Relaxed structures: P42/nmc HfO2(101) on Fm-3m Rb2TeCl6(111)

2 cells of HfO2(101) on 1 of Rb2TeCl6(111), with [010] along [10-1]; the film is strained by +0.6% and −0.9% in the plane and +0.6% along its normal. The learned potential PET-MAD placed the film on the substrate, for up to three pairs of terminations. DFT then relaxed up to 6 Å on each side of the interface, with the rest of the substrate held and the rest of the film rigid, and the same atoms of each slab alone.

The interface (24 Cl, 28 Hf, 56 O, 8 Rb and 4 Te atoms), relaxed in r2SCAN+rVV10:
120
Lattice="7.1728 0 0 -3.5864 6.2118 0 0 0 56" pbc="T T F"
Cl 1.83 1.064 6.864
Cl 5.35 1.055 6.87
Cl 3.591 4.108 6.854
Rb 0.004 4.142 7.135
Te 0.007 0.001 8.273
Cl 0.004 2.054 9.805
Rb 3.587 2.071 9.848
Cl -1.8 5.184 9.806
Cl 1.812 5.183 9.803
Rb 0 0 12.748
Cl -1.79 3.108 12.746
Cl 1.79 3.108 12.746
Cl 0 6.208 12.746
Te 3.586 2.071 14.213
Cl 1.79 1.033 15.679
Cl 5.383 1.033 15.679
Rb 0 4.141 15.677
Cl 3.586 4.145 15.679
Cl 0 2.067 18.602
Rb 3.586 2.071 18.605
Cl -1.796 5.178 18.602
Cl 1.796 5.178 18.602
Te 0 4.141 20.069
Rb 0 0 21.533
Cl 3.586 0.004 21.536
Cl 1.796 3.104 21.536
Cl 5.376 3.104 21.536
Rb 0 4.183 24.42
Cl 1.802 0.932 24.458
Cl 5.44 1.084 24.455
Cl 3.495 4.207 24.494
Te -0.032 0.065 26.013
Rb 3.6 2.109 27.112
Cl 0.123 2.282 27.211
Cl 1.665 5.316 27.422
Cl -1.858 5.055 27.479
O 3.218 0.709 29.445
O -0.065 0.387 29.784
O 5.37 3.072 29.817
O 1.815 3.244 30.027
Hf -1.698 5.613 30.274
Hf -0.043 2.331 30.521
Hf 3.62 2.288 30.677
Hf 2 5.304 30.701
O -0.036 4.713 31.058
O 3.784 4.514 31.249
O 5.189 0.992 31.442
O 1.805 0.998 31.52
O -0.126 2.482 32.524
O 3.548 2.423 32.735
O 1.857 5.059 32.827
O -1.733 5.171 33.169
Hf 5.405 1.189 33.502
Hf 0.045 4.278 33.55
Hf 3.682 4.301 33.548
Hf 1.872 1.109 33.553
O 3.676 0.301 34.143
O -0.009 0.357 34.1
O 1.702 2.993 34.421
O 5.401 2.995 34.427
O 0.01 4.412 35.606
O 3.596 4.412 35.606
O 1.809 0.882 35.902
O 5.395 0.882 35.902
Hf 0.015 0.055 36.5
Hf 3.601 0.055 36.5
Hf -1.781 3.143 36.479
Hf 1.806 3.143 36.479
O 0.011 2.317 37.084
O 3.598 2.317 37.084
O -1.777 4.996 37.375
O 1.809 4.996 37.375
O 0.01 0.211 38.554
O 3.596 0.211 38.554
O 1.809 2.892 38.85
O 5.395 2.892 38.85
Hf 0.015 2.065 39.449
Hf 3.601 2.065 39.449
Hf -1.781 5.153 39.428
Hf 1.806 5.153 39.428
O 0.011 4.328 40.032
O 3.598 4.328 40.032
O 1.809 0.794 40.323
O 5.395 0.794 40.323
O 0.01 2.221 41.503
O 3.596 2.221 41.503
O -1.778 4.903 41.799
O 1.809 4.903 41.799
Hf 1.806 0.952 42.376
Hf 5.392 0.952 42.376
Hf 0.015 4.076 42.397
Hf 3.601 4.076 42.397
O 0.011 0.126 42.98
O 3.598 0.126 42.98
O 1.809 2.805 43.272
O 5.395 2.805 43.272
O 0.016 4.203 44.459
O 3.602 4.203 44.459
O 1.807 0.701 44.733
O 5.393 0.701 44.733
Hf 1.808 2.965 45.349
Hf 5.394 2.965 45.349
Hf 0.014 6.065 45.323
Hf 3.6 6.065 45.323
O 0.015 2.102 45.956
O 3.601 2.102 45.956
O -1.778 4.832 46.213
O 1.808 4.832 46.213
O -3.571 6.194 47.369
O 0.015 6.194 47.369
O 1.808 2.699 47.596
O 5.395 2.699 47.596
Hf 0.015 1.848 48.197
Hf 3.601 1.848 48.197
Hf -1.777 5.018 48.278
Hf 1.809 5.018 48.278
O 0.016 4.07 48.913
O 3.602 4.07 48.913
O 1.809 0.676 49.126
O 5.396 0.676 49.126

The strained slab of P42/nmc HfO2(101) alone (28 Hf and 56 O atoms), relaxed in r2SCAN+rVV10:
84
Lattice="7.1728 0 0 -3.5864 6.2118 0 0 0 33.6" pbc="T T F"
O 0.191 0.355 7.115
O 3.695 0.321 7.162
O -1.783 3.145 7.362
O 1.818 3.16 7.375
Hf 0.028 2.183 8.002
Hf 3.624 2.193 7.995
Hf 1.708 5.321 8.091
Hf -1.858 5.377 8.065
O -0.027 4.49 8.682
O 3.57 4.536 8.681
O 1.868 1.028 8.915
O 5.481 1.002 8.884
O 3.674 2.383 10.046
O 0.052 2.372 10.071
O -1.798 5.116 10.329
O 1.777 5.105 10.317
Hf 5.391 1.143 10.936
Hf -0.02 4.241 10.93
Hf 3.577 4.247 10.925
Hf 1.798 1.135 10.956
O 0.009 0.287 11.539
O 3.602 0.301 11.538
O 1.844 3.004 11.81
O 5.417 3.005 11.815
O 0.02 4.402 13.002
O 3.606 4.402 13.002
O 1.818 0.871 13.298
O 5.405 0.871 13.298
Hf 0.024 0.044 13.897
Hf 3.611 0.044 13.897
Hf -1.771 3.132 13.876
Hf 1.815 3.132 13.876
O 0.021 2.307 14.48
O 3.607 2.307 14.48
O -1.768 4.985 14.771
O 1.818 4.985 14.771
O 0.02 0.201 15.951
O 3.606 0.201 15.951
O 1.818 2.882 16.247
O 5.405 2.882 16.247
Hf 0.024 2.055 16.845
Hf 3.611 2.055 16.845
Hf -1.771 5.143 16.824
Hf 1.815 5.143 16.824
O 0.021 4.317 17.428
O 3.607 4.317 17.428
O 1.819 0.784 17.72
O 5.405 0.784 17.72
O 0.02 2.211 18.899
O 3.606 2.211 18.899
O -1.768 4.892 19.195
O 1.818 4.892 19.195
Hf 1.815 0.942 19.773
Hf 5.402 0.942 19.773
Hf 0.024 4.065 19.794
Hf 3.611 4.065 19.794
O 0.021 0.116 20.377
O 3.607 0.116 20.377
O 1.818 2.795 20.668
O 5.405 2.795 20.668
O 0.025 4.192 21.855
O 3.612 4.192 21.855
O 1.816 0.691 22.129
O 5.403 0.691 22.129
Hf 1.817 2.955 22.745
Hf 5.404 2.955 22.745
Hf 0.024 6.055 22.72
Hf 3.61 6.055 22.72
O 0.024 2.091 23.352
O 3.611 2.091 23.352
O -1.769 4.821 23.61
O 1.818 4.821 23.61
O -3.562 6.184 24.765
O 0.025 6.184 24.765
O 1.818 2.689 24.993
O 5.404 2.689 24.993
Hf 0.024 1.838 25.594
Hf 3.611 1.838 25.594
Hf -1.768 5.008 25.674
Hf 1.819 5.008 25.674
O 0.025 4.06 26.309
O 3.612 4.06 26.309
O 1.819 0.666 26.522
O 5.405 0.666 26.522
